Relaxed point defects in Be4MoN4 (P63mc)

Each is one defect in a periodic cell, named by the atoms that it adds and removes. Nearby atoms may have rearranged, and its site needn't be the most stable one. Unless it was free, the lattice is the bulk crystal's, which may come from another functional.

Mo in place of one N atom (Be72Mo19N71, charge +1), loosely relaxed in r2SCAN:
162
Lattice="8.5203 0 0 4.2602 7.3788 0 0 0 19.7518" pbc="T T T"
N 7.106 4.024 0.004
N 9.93 4.036 0.001
N 4.253 4.052 0.043
N 8.514 6.512 0.04
N 5.621 6.554 0.036
N 11.416 6.566 0.043
N 2.813 1.58 0.058
N 5.69 1.581 0.059
Mo 8.517 3.181 1.227
Mo 4.255 0.773 1.289
Mo 2.826 3.221 1.267
Mo 5.68 3.225 1.27
Mo 4.249 5.66 1.322
Mo 7.114 5.671 1.268
Mo 9.926 5.676 1.263
Mo 1.461 0.714 1.414
Mo 7.051 0.725 1.421
N 7.104 4.028 2.648
N 2.873 1.615 2.724
N 5.631 1.615 2.723
N 8.512 1.564 2.705
N 4.249 4.03 2.672
N 9.92 4.027 2.652
N 5.684 6.441 2.731
N 11.332 6.442 2.738
N 8.512 6.485 2.667
Be 1.419 2.435 3.465
Be 4.261 2.429 3.476
Be 7.117 2.436 3.465
Be 8.529 4.848 3.451
Be 2.832 4.862 3.476
Be 5.701 4.864 3.474
Be 4.267 7.31 3.488
Be 7.126 7.329 3.476
Be 9.925 7.321 3.479
N 1.42 2.424 5.086
N 4.261 2.428 5.101
N 7.103 2.424 5.085
N 2.84 4.875 5.096
N 5.684 4.875 5.095
N 8.522 4.88 5.08
N 4.261 7.336 5.095
N 7.105 7.343 5.089
N 9.938 7.343 5.091
Be 2.847 1.611 5.21
Be 5.682 1.611 5.205
Be 8.525 1.604 5.219
Be 4.265 4.065 5.246
Be 5.689 6.519 5.224
Be 11.361 6.519 5.222
Be 7.107 4.065 5.255
Be 9.944 4.064 5.255
Be 8.525 6.521 5.252
Be 1.424 2.424 6.762
Be 4.263 2.428 6.766
Be 7.1 2.424 6.762
Be 2.844 4.892 6.768
Be 5.681 4.892 6.768
Be 8.523 4.891 6.764
Be 4.262 7.349 6.766
Be 7.1 7.359 6.764
Be 9.945 7.359 6.765
N 2.845 1.619 7.449
N 5.687 1.619 7.45
N 8.526 1.617 7.441
N 4.266 4.08 7.446
N 7.108 4.078 7.434
N 9.945 4.078 7.434
N 5.687 6.538 7.443
N 8.526 6.538 7.433
N 11.365 6.538 7.445
Be 8.525 3.264 8.245
Be 7.104 5.729 8.248
Be 9.946 5.729 8.248
Be 1.425 0.806 8.251
Be 4.265 0.808 8.253
Be 7.104 0.806 8.251
Be 2.846 3.263 8.251
Be 5.683 3.263 8.252
Be 4.265 5.725 8.253
N 1.423 0.838 9.884
N 4.262 0.836 9.887
N 7.101 0.837 9.884
N 2.843 3.296 9.887
N 5.68 3.297 9.887
N 8.523 3.299 9.879
N 4.263 5.756 9.887
N 7.103 5.757 9.884
N 9.942 5.758 9.883
Mo 2.841 1.658 11.119
Mo 5.684 1.659 11.119
Mo 8.522 1.661 11.109
Mo 4.261 4.12 11.122
Mo 7.102 4.119 11.115
Mo 9.943 4.121 11.115
Mo 5.683 6.582 11.116
Mo 8.523 6.578 11.118
Mo 11.364 6.581 11.116
N 4.268 0.842 12.52
N 1.424 0.851 12.518
N 7.111 0.851 12.517
N 2.848 3.31 12.531
N 5.687 3.311 12.532
N 8.528 3.313 12.502
N 4.267 5.775 12.526
N 7.106 5.773 12.519
N 9.949 5.774 12.519
Be 4.254 2.445 13.248
Be 5.688 4.968 13.249
Be 11.345 4.965 13.248
Be 2.833 0.032 13.281
Be 5.68 0.034 13.282
Be 8.513 0.041 13.269
Be 7.131 2.489 13.258
Be 9.901 2.488 13.258
Be 8.514 4.944 13.277
Be 2.854 3.317 14.834
Be 5.659 3.319 14.828
N 2.832 0.046 14.922
N 5.688 0.046 14.922
N 8.519 0.035 14.909
N 4.26 2.489 14.888
N 7.089 2.519 14.877
N 9.951 2.516 14.877
N 5.675 4.957 14.891
N 8.52 4.997 14.896
N 11.364 4.955 14.89
Be 4.256 5.772 14.927
Be 4.257 0.846 15.03
Be 1.412 0.869 15.019
Be 7.1 0.871 15.033
Be 7.09 5.786 14.999
Be 9.944 5.786 14.99
Be 8.517 3.352 15.143
Be 1.598 2.562 16.505
Be 6.916 2.576 16.5
Be 2.828 0.047 16.613
Be 5.692 0.047 16.616
Be 4.259 2.5 16.588
Be 2.865 4.896 16.561
Be 5.655 4.899 16.563
Be 8.521 5.021 16.58
Be 4.261 7.34 16.577
N 8.516 3.436 17.106
N 1.397 0.933 17.236
N 7.108 0.945 17.228
N 4.255 0.851 17.316
N 2.856 3.31 17.327
N 5.654 3.314 17.329
N 4.253 5.742 17.323
N 7.078 5.778 17.307
N 9.953 5.779 17.315
Be 8.508 1.918 17.501
Be 7.103 4.107 18.123
Be 9.929 4.108 18.119
Be 2.852 1.681 18.17
Be 5.661 1.681 18.169
Be 4.257 4.067 18.158
Be 5.734 6.344 18.151
Be 11.301 6.323 18.16
Be 8.516 6.605 18.159
Mo 8.518 0.722 19.173

Mo in place of one N atom (Be72Mo19N71, charge +3), loosely relaxed in r2SCAN:
162
Lattice="8.5203 0 0 4.2602 7.3788 0 0 0 19.7518" pbc="T T T"
N 4.253 4.043 0.041
N 7.103 4.013 0.006
N 9.933 4.028 0.001
N 5.703 6.47 0.034
N 8.517 6.499 0.041
N 11.345 6.498 0.026
N 2.853 1.577 0.061
N 5.651 1.574 0.067
Mo 8.52 3.168 1.191
Mo 1.481 0.733 1.338
Mo 7.041 0.742 1.337
Mo 4.252 0.763 1.306
Mo 2.834 3.219 1.268
Mo 5.671 3.217 1.273
Mo 4.251 5.638 1.316
Mo 7.131 5.66 1.27
Mo 9.913 5.658 1.261
N 8.513 1.552 2.632
N 7.12 4.01 2.626
N 9.906 4.008 2.625
N 2.855 1.605 2.698
N 5.656 1.603 2.694
N 4.25 4.035 2.664
N 5.682 6.465 2.683
N 8.516 6.469 2.66
N 11.341 6.469 2.684
Be 1.422 2.432 3.476
Be 4.267 2.424 3.492
Be 7.124 2.431 3.475
Be 8.534 4.845 3.476
Be 2.85 4.879 3.489
Be 5.697 4.878 3.489
Be 4.27 7.334 3.491
Be 7.12 7.328 3.495
Be 9.944 7.322 3.495
N 1.423 2.427 5.082
N 4.265 2.43 5.096
N 7.108 2.427 5.081
N 2.843 4.884 5.089
N 5.688 4.883 5.088
N 8.526 4.883 5.082
N 4.265 7.345 5.089
N 7.107 7.346 5.09
N 9.943 7.346 5.09
Be 5.688 1.613 5.245
Be 2.848 1.613 5.25
Be 8.529 1.61 5.265
Be 4.269 4.07 5.272
Be 7.11 4.068 5.276
Be 9.948 4.068 5.278
Be 5.689 6.528 5.269
Be 8.528 6.525 5.274
Be 11.367 6.529 5.27
Be 1.427 2.432 6.767
Be 4.266 2.433 6.77
Be 7.102 2.431 6.767
Be 2.845 4.894 6.772
Be 5.685 4.894 6.772
Be 8.525 4.893 6.769
Be 4.265 7.356 6.771
Be 7.105 7.36 6.771
Be 9.944 7.362 6.771
N 2.848 1.623 7.437
N 5.689 1.623 7.438
N 8.529 1.622 7.429
N 4.269 4.083 7.432
N 7.109 4.081 7.425
N 9.949 4.081 7.425
N 5.689 6.542 7.429
N 8.528 6.541 7.427
N 11.368 6.542 7.429
Be 8.525 3.267 8.247
Be 7.106 5.732 8.249
Be 9.946 5.732 8.248
Be 1.427 0.811 8.253
Be 4.266 0.813 8.255
Be 7.104 0.811 8.253
Be 2.847 3.267 8.252
Be 5.685 3.266 8.252
Be 4.266 5.729 8.253
N 1.42 0.842 9.887
N 4.261 0.842 9.889
N 7.1 0.84 9.888
N 2.842 3.299 9.887
N 5.678 3.3 9.888
N 8.521 3.301 9.881
N 4.262 5.761 9.888
N 7.1 5.761 9.883
N 9.941 5.763 9.883
Mo 2.839 1.661 11.119
Mo 5.682 1.663 11.12
Mo 8.518 1.666 11.114
Mo 4.258 4.124 11.119
Mo 7.1 4.123 11.112
Mo 9.942 4.126 11.111
Mo 5.683 6.585 11.116
Mo 8.518 6.583 11.115
Mo 11.359 6.582 11.116
N 4.264 0.846 12.529
N 1.425 0.856 12.537
N 7.105 0.855 12.537
N 2.844 3.316 12.531
N 5.686 3.315 12.534
N 8.525 3.319 12.511
N 4.266 5.777 12.536
N 7.104 5.777 12.526
N 9.946 5.776 12.525
Be 8.516 0.039 13.24
Be 4.25 2.465 13.246
Be 7.118 2.509 13.248
Be 9.914 2.513 13.249
Be 5.685 4.956 13.24
Be 11.345 4.955 13.243
Be 2.842 0.029 13.265
Be 5.662 0.028 13.264
Be 8.514 4.949 13.262
N 2.824 0.051 14.929
N 5.686 0.051 14.926
N 8.518 0.051 14.901
Be 1.412 0.876 14.884
Be 7.095 0.869 14.884
N 4.256 2.493 14.895
N 7.091 2.509 14.893
N 9.943 2.516 14.892
Be 2.849 3.316 14.875
Be 5.66 3.312 14.858
N 5.669 4.959 14.895
N 8.517 4.987 14.896
N 11.368 4.963 14.899
Be 4.256 5.789 14.875
Be 4.251 0.856 14.988
Be 7.089 5.788 14.958
Be 9.94 5.787 14.962
Be 8.513 3.341 15.058
Be 1.52 2.54 16.534
Be 6.981 2.53 16.53
Be 2.843 4.892 16.541
Be 5.678 4.879 16.53
Be 2.826 0.055 16.61
Be 5.662 0.056 16.601
Be 8.526 0.072 16.553
Be 4.255 2.499 16.579
Be 8.513 5.011 16.569
N 8.51 3.455 17.184
N 4.248 0.853 17.326
N 2.85 3.335 17.319
N 5.659 3.327 17.324
N 7.098 5.77 17.3
N 9.928 5.777 17.298
N 1.354 0.988 17.371
N 7.136 0.954 17.386
N 4.259 5.834 17.423
Be 8.513 2.092 17.878
Be 7.091 4.112 18.113
Be 9.947 4.137 18.11
Be 5.816 6.204 18.143
Be 11.206 6.309 18.103
Be 2.843 1.687 18.17
Be 5.653 1.68 18.175
Be 4.248 4.056 18.158
Be 8.509 6.611 18.151
Mo 8.543 0.317 19.047

Mo in place of one N atom (Be72Mo19N71, charge -1), loosely relaxed in r2SCAN:
162
Lattice="8.5203 0 0 4.2602 7.3788 0 0 0 19.7518" pbc="T T T"
N 4.241 4.128 0.024
N 7.048 4.134 0.018
N 9.947 4.127 0.04
N 5.651 6.624 0.009
N 8.517 6.574 0.044
N 11.343 6.569 0.03
Mo 4.221 0.85 1.247
Mo 1.347 0.89 1.227
Mo 2.824 3.31 1.277
Mo 5.628 3.319 1.283
Mo 9.974 5.743 1.309
Mo 4.249 5.766 1.277
Mo 7.08 5.805 1.276
Mo 6.966 0.754 1.375
Mo 8.549 3.442 1.398
N 2.809 1.658 2.672
N 5.59 1.681 2.711
N 8.488 1.677 2.722
N 4.26 4.11 2.683
N 7.03 4.154 2.731
N 5.664 6.597 2.669
N 8.49 6.588 2.713
N 10.017 4.146 2.805
N 11.381 6.514 2.796
Be 5.638 0.014 3.446
Be 8.54 0.049 3.432
Be 2.83 0.052 3.429
Be 7.082 2.495 3.436
Be 9.94 2.462 3.441
Be 5.67 4.959 3.444
Be 8.52 4.991 3.448
Be 4.233 2.49 3.451
Be 2.868 4.938 3.474
N 2.834 0.024 5.081
N 5.676 0.019 5.08
N 8.521 0.025 5.081
Be 8.517 1.666 5.144
N 4.251 2.481 5.092
N 7.089 2.483 5.075
N 9.937 2.479 5.084
Be 7.096 4.128 5.145
Be 9.952 4.123 5.099
N 2.85 4.935 5.114
N 5.674 4.947 5.089
N 8.519 4.942 5.081
Be 11.368 6.577 5.097
Be 2.837 1.664 5.218
Be 5.674 1.663 5.183
Be 4.265 4.122 5.236
Be 5.679 6.586 5.2
Be 8.515 6.585 5.2
Be 8.506 0.019 6.747
Be 7.106 2.479 6.749
Be 8.533 4.92 6.75
Be 2.839 0.014 6.756
Be 5.7 0.005 6.751
Be 4.263 2.471 6.763
Be 9.928 2.491 6.75
Be 5.692 4.937 6.758
Be 11.348 4.945 6.76
N 2.845 1.655 7.446
N 5.686 6.576 7.45
N 8.528 6.573 7.447
N 5.688 1.654 7.451
N 8.523 1.658 7.458
N 4.271 4.113 7.452
N 7.109 4.115 7.461
N 9.944 4.114 7.478
N 11.366 6.577 7.477
Be 1.423 0.832 8.241
Be 4.274 0.824 8.243
Be 7.109 0.829 8.249
Be 2.842 3.292 8.247
Be 5.692 3.29 8.247
Be 7.115 5.744 8.247
Be 4.265 5.753 8.248
Be 8.528 3.291 8.252
Be 9.948 5.746 8.255
N 1.437 0.805 9.885
N 4.277 0.804 9.887
N 7.116 0.805 9.889
N 2.858 3.266 9.89
N 5.696 3.265 9.889
N 8.537 3.265 9.891
N 4.276 5.724 9.892
N 7.118 5.724 9.89
N 9.954 5.725 9.896
Mo 2.858 1.623 11.118
Mo 5.698 1.621 11.118
Mo 8.537 1.624 11.115
Mo 4.278 4.082 11.121
Mo 7.12 4.08 11.119
Mo 9.956 4.08 11.122
Mo 5.696 6.542 11.12
Mo 8.536 6.543 11.123
Mo 11.376 6.543 11.122
N 1.446 0.805 12.511
N 4.288 0.807 12.522
N 7.125 0.809 12.517
N 2.866 3.265 12.529
N 5.708 3.261 12.522
N 8.543 3.262 12.522
N 4.284 5.722 12.534
N 7.127 5.72 12.524
N 9.961 5.726 12.525
Be 0.018 0.004 13.273
Be 1.415 2.405 13.277
Be 4.289 2.42 13.272
Be 7.115 2.416 13.297
Be 5.718 4.877 13.266
Be 8.532 4.875 13.293
Be 11.341 4.896 13.26
Be 7.111 7.349 13.289
Be 9.964 7.353 13.295
N 1.455 2.428 14.891
N 4.278 2.432 14.904
N 7.114 2.428 14.919
Be 2.862 3.254 14.915
N 2.853 4.89 14.896
N 5.696 4.887 14.897
N 8.54 4.878 14.923
Be 4.272 5.691 14.863
N 4.287 7.328 14.882
N 7.147 7.33 14.903
N 9.958 7.343 14.917
Be 4.285 0.785 15.032
Be 5.697 3.245 15.04
Be 7.122 5.696 15.035
Be 9.946 5.705 15.042
Be 7.119 0.781 15.136
Be 8.537 3.233 15.084
Be 1.461 0.767 15.157
Be 1.541 2.506 16.536
Be 4.261 7.178 16.509
Be 4.243 2.469 16.584
Be 7.097 2.456 16.613
Be 2.859 4.89 16.597
Be 5.641 4.91 16.572
Be 8.539 4.876 16.622
Be 7.169 7.32 16.594
Be 9.96 7.331 16.608
N 1.514 0.731 17.096
N 7.155 0.745 17.162
N 8.566 3.192 17.203
N 4.287 0.798 17.294
N 2.856 3.259 17.308
N 5.662 3.271 17.267
N 4.265 5.694 17.316
N 7.107 5.692 17.289
N 9.949 5.696 17.298
Be 8.743 1.444 17.669
Be 2.855 1.633 18.139
Be 5.553 1.659 18.112
Be 6.943 4.213 18.137
Be 5.682 6.551 18.141
Be 4.236 4.101 18.154
Be 9.987 4.07 18.168
Be 8.557 6.527 18.176
Be 11.388 6.524 18.158
Mo 7.797 2.19 19.385
N 2.789 1.677 19.749
N 5.666 1.687 19.742

Mo in place of one N atom (Be72Mo19N71, charge +2, atomic moments summing to 0.9 μB), loosely relaxed in r2SCAN:
162
Lattice="8.5203 0 0 4.2602 7.3788 0 0 0 19.7518" pbc="T T T"
N 4.256 4.038 0.047
N 7.102 4.009 0.004
N 9.931 4.02 0.002
N 8.514 6.49 0.042
N 2.84 1.567 0.053
N 5.66 1.564 0.053
N 5.68 6.478 0.062
N 11.354 6.491 0.069
Mo 8.509 3.157 1.204
Mo 1.458 0.709 1.344
Mo 4.255 0.752 1.295
Mo 2.833 3.21 1.268
Mo 5.681 3.201 1.273
Mo 4.253 5.639 1.337
Mo 7.119 5.648 1.281
Mo 9.915 5.649 1.279
Mo 7.05 0.716 1.353
N 7.113 4 2.64
N 9.909 3.996 2.641
N 8.511 1.541 2.651
N 2.854 1.59 2.699
N 5.648 1.588 2.702
N 4.25 4.017 2.671
N 5.686 6.447 2.713
N 11.333 6.447 2.719
N 8.512 6.464 2.668
Be 1.42 2.412 3.464
Be 4.263 2.412 3.479
Be 7.119 2.413 3.464
Be 8.531 4.831 3.466
Be 2.839 4.857 3.484
Be 5.7 4.859 3.483
Be 4.268 7.321 3.484
Be 7.113 7.32 3.481
Be 9.94 7.315 3.484
N 1.421 2.417 5.081
N 4.263 2.421 5.094
N 7.105 2.417 5.081
N 2.841 4.872 5.092
N 5.685 4.872 5.091
N 8.523 4.874 5.082
N 4.263 7.335 5.09
N 7.105 7.338 5.088
N 9.94 7.338 5.09
Be 2.846 1.605 5.229
Be 5.685 1.605 5.225
Be 5.688 6.518 5.238
Be 11.364 6.517 5.237
Be 8.526 1.601 5.25
Be 4.266 4.06 5.256
Be 7.108 4.058 5.264
Be 9.945 4.058 5.264
Be 8.526 6.517 5.252
Be 1.426 2.423 6.763
Be 4.264 2.425 6.766
Be 7.1 2.423 6.763
Be 2.844 4.89 6.769
Be 5.683 4.89 6.769
Be 8.524 4.89 6.765
Be 4.263 7.345 6.767
Be 7.103 7.354 6.765
Be 9.944 7.354 6.766
N 2.846 1.617 7.441
N 5.688 1.618 7.443
N 8.527 1.616 7.432
N 4.267 4.078 7.438
N 7.108 4.076 7.429
N 9.947 4.076 7.429
N 5.688 6.537 7.439
N 8.527 6.536 7.433
N 11.367 6.537 7.439
Be 8.525 3.265 8.243
Be 7.104 5.73 8.249
Be 9.946 5.73 8.249
Be 1.426 0.806 8.25
Be 4.265 0.808 8.252
Be 7.104 0.806 8.25
Be 2.847 3.264 8.25
Be 5.683 3.264 8.251
Be 4.265 5.726 8.255
N 1.423 0.849 9.885
N 4.262 0.847 9.887
N 7.1 0.848 9.885
N 2.844 3.307 9.887
N 5.68 3.307 9.887
N 8.522 3.309 9.878
N 4.262 5.767 9.891
N 7.101 5.769 9.885
N 9.943 5.769 9.884
Mo 2.841 1.671 11.118
Mo 5.682 1.671 11.118
Mo 8.52 1.673 11.11
Mo 4.262 4.131 11.123
Mo 7.101 4.132 11.113
Mo 9.941 4.133 11.112
Mo 5.681 6.594 11.119
Mo 8.522 6.591 11.118
Mo 11.362 6.595 11.119
N 1.427 0.868 12.526
N 4.267 0.855 12.521
N 7.107 0.868 12.525
N 2.848 3.324 12.533
N 5.687 3.325 12.534
N 8.527 3.329 12.504
N 4.267 5.788 12.538
N 7.107 5.787 12.525
N 9.947 5.787 12.524
Be 8.516 0.066 13.246
Be 7.124 2.516 13.248
Be 9.909 2.517 13.249
Be 5.693 4.973 13.24
Be 11.34 4.971 13.241
Be 2.845 0.052 13.28
Be 5.666 0.051 13.281
Be 4.253 2.454 13.253
Be 8.516 4.962 13.269
Be 2.857 3.333 14.847
Be 5.656 3.333 14.838
Be 4.257 5.804 14.848
N 2.825 0.065 14.933
N 5.694 0.064 14.933
N 8.52 0.063 14.895
Be 1.413 0.895 14.949
N 4.26 2.503 14.896
N 7.091 2.539 14.878
N 9.948 2.54 14.879
N 5.669 4.978 14.892
N 8.52 5.011 14.9
N 11.371 4.979 14.894
Be 7.1 0.894 14.953
Be 7.09 5.807 14.97
Be 9.943 5.807 14.974
Be 4.257 0.859 15.075
Be 8.517 3.366 15.092
Be 8.523 0.053 16.548
Be 1.569 2.567 16.511
Be 6.942 2.572 16.507
Be 2.846 4.913 16.541
Be 5.678 4.91 16.539
Be 2.79 0.067 16.627
Be 5.727 0.067 16.63
Be 4.259 2.517 16.585
Be 8.517 5.036 16.58
N 8.515 3.474 17.163
N 4.254 0.863 17.307
N 1.379 1.02 17.281
N 7.125 1.02 17.281
N 2.859 3.349 17.321
N 5.652 3.351 17.323
N 7.086 5.782 17.307
N 9.943 5.784 17.31
N 4.251 5.844 17.444
Be 8.508 2.024 17.688
Be 7.113 4.095 18.118
Be 9.918 4.102 18.115
Be 2.835 1.688 18.166
Be 5.673 1.685 18.166
Be 4.255 4.041 18.169
Be 5.812 6.134 18.231
Be 11.215 6.135 18.236
Be 8.513 6.629 18.155
Mo 8.523 0.358 18.981

Mo in place of one Be atom (Be71Mo19N72, charge +2, atomic moments summing to 1.8 μB), loosely relaxed in r2SCAN:
162
Lattice="8.5203 0 0 4.2602 7.3788 0 0 0 19.7518" pbc="T T T"
N 2.819 1.63 0.027
N 5.69 1.635 0.033
N 4.254 4.096 0.035
N 7.106 4.082 0.03
N 9.924 4.085 0.029
N 5.668 6.574 0.029
N 8.513 6.556 0.037
N 11.361 6.569 0.034
N 8.515 1.637 0.278
Mo 1.447 0.804 1.342
Mo 4.256 0.818 1.27
Mo 7.066 0.802 1.341
Mo 2.834 3.273 1.27
Mo 5.677 3.279 1.276
Mo 8.518 3.312 1.34
Mo 4.261 5.739 1.276
Mo 7.091 5.735 1.268
Mo 9.933 5.739 1.271
N 2.844 1.633 2.675
N 5.656 1.631 2.674
N 8.511 1.634 2.736
N 4.249 4.092 2.66
N 7.083 4.103 2.675
N 9.938 4.103 2.674
N 5.676 6.541 2.675
N 11.342 6.541 2.674
N 8.508 6.551 2.662
Be 0.008 0.002 3.487
Be 1.431 2.469 3.486
Be 4.266 2.468 3.47
Be 7.103 2.471 3.487
Be 2.847 4.925 3.47
Be 5.687 4.926 3.471
Be 8.528 4.949 3.48
Be 7.127 7.375 3.48
Be 9.927 7.374 3.479
N 0.002 -0.001 5.09
N 2.843 0.003 5.086
N 5.681 0.003 5.086
N 1.425 2.464 5.09
N 4.262 2.464 5.082
N 7.099 2.465 5.09
N 2.843 4.922 5.082
N 5.682 4.922 5.083
N 8.523 4.923 5.086
Be 8.525 1.645 5.229
Be 4.266 4.106 5.244
Be 2.847 1.646 5.252
Be 5.683 1.646 5.251
Be 7.104 4.107 5.254
Be 9.947 4.107 5.252
Be 5.686 6.563 5.254
Be 8.526 6.565 5.276
Be 11.365 6.563 5.251
Be 2.84 0.006 6.765
Be 5.687 0.006 6.764
Be 8.523 0.006 6.763
Be 1.421 2.462 6.763
Be 4.263 2.466 6.76
Be 7.105 2.462 6.763
Be 2.845 4.922 6.76
Be 5.681 4.922 6.761
Be 8.524 4.919 6.764
N 2.848 1.647 7.427
N 5.687 1.647 7.427
N 8.527 1.647 7.433
N 4.267 4.107 7.428
N 7.107 4.107 7.426
N 9.948 4.107 7.427
N 5.687 6.566 7.427
N 8.527 6.566 7.42
N 11.367 6.566 7.427
Be 1.424 0.826 8.244
Be 4.266 0.827 8.243
Be 7.106 0.826 8.244
Be 2.846 3.285 8.245
Be 5.685 3.285 8.245
Be 8.526 3.283 8.243
Be 4.265 5.744 8.245
Be 7.104 5.743 8.243
Be 9.948 5.744 8.243
N 1.424 0.823 9.873
N 4.264 0.822 9.875
N 7.101 0.821 9.874
N 2.845 3.282 9.877
N 5.681 3.283 9.877
N 8.524 3.284 9.873
N 4.263 5.741 9.877
N 7.104 5.741 9.875
N 9.943 5.743 9.875
Mo 2.844 1.641 11.105
Mo 5.685 1.643 11.106
Mo 8.521 1.642 11.1
Mo 4.263 4.102 11.111
Mo 7.103 4.099 11.105
Mo 9.945 4.102 11.105
Mo 5.684 6.563 11.105
Mo 8.522 6.561 11.107
Mo 11.364 6.561 11.106
N 1.428 0.828 12.504
N 4.268 0.825 12.512
N 7.11 0.828 12.509
N 2.848 3.286 12.522
N 5.691 3.286 12.523
N 8.529 3.286 12.504
N 4.269 5.75 12.523
N 7.111 5.747 12.513
N 9.946 5.748 12.512
Be 8.524 0.022 13.248
Be 4.258 2.436 13.235
Be 7.121 2.451 13.249
Be 5.695 4.926 13.233
Be 11.339 4.927 13.235
Be 2.828 0.003 13.262
Be 9.913 2.444 13.25
Be 8.518 4.905 13.262
Be 9.936 7.376 13.259
Be 2.849 3.284 14.843
Be 5.668 3.283 14.848
Be 4.258 5.726 14.845
N 1.433 2.467 14.88
N 4.262 2.462 14.88
N 7.092 2.464 14.884
N 2.842 4.92 14.879
N 5.68 4.919 14.879
N 8.52 4.926 14.902
Be 7.097 5.736 14.949
N 4.26 7.371 14.885
N 7.107 7.375 14.901
N 9.934 7.375 14.899
Be 4.256 0.82 14.961
Be 7.091 0.815 15.004
Be 9.939 5.734 14.96
Be 1.423 0.818 15.051
Be 8.521 3.28 15.055
Be 1.552 2.537 16.516
Be 6.969 2.534 16.517
Be 4.255 7.224 16.516
Be 4.26 2.492 16.561
Be 2.868 4.903 16.56
Be 5.653 4.904 16.555
Be 8.516 4.973 16.584
Be 7.148 7.346 16.583
Be 9.889 7.348 16.58
N 1.484 0.798 17.177
N 7.023 0.778 17.216
N 8.53 3.338 17.169
N 4.256 0.822 17.312
N 2.852 3.287 17.325
N 5.668 3.284 17.326
N 4.258 5.727 17.326
N 7.093 5.733 17.316
N 9.941 5.732 17.312
Be 5.586 1.647 18.136
Be 2.929 1.654 18.131
Be 4.253 4.095 18.144
Be 7.017 4.172 18.142
Be 10.003 4.168 18.134
Be 5.704 6.451 18.141
Be 11.32 6.47 18.139
Mo 8.51 1.628 18.206
Be 8.516 6.555 18.162
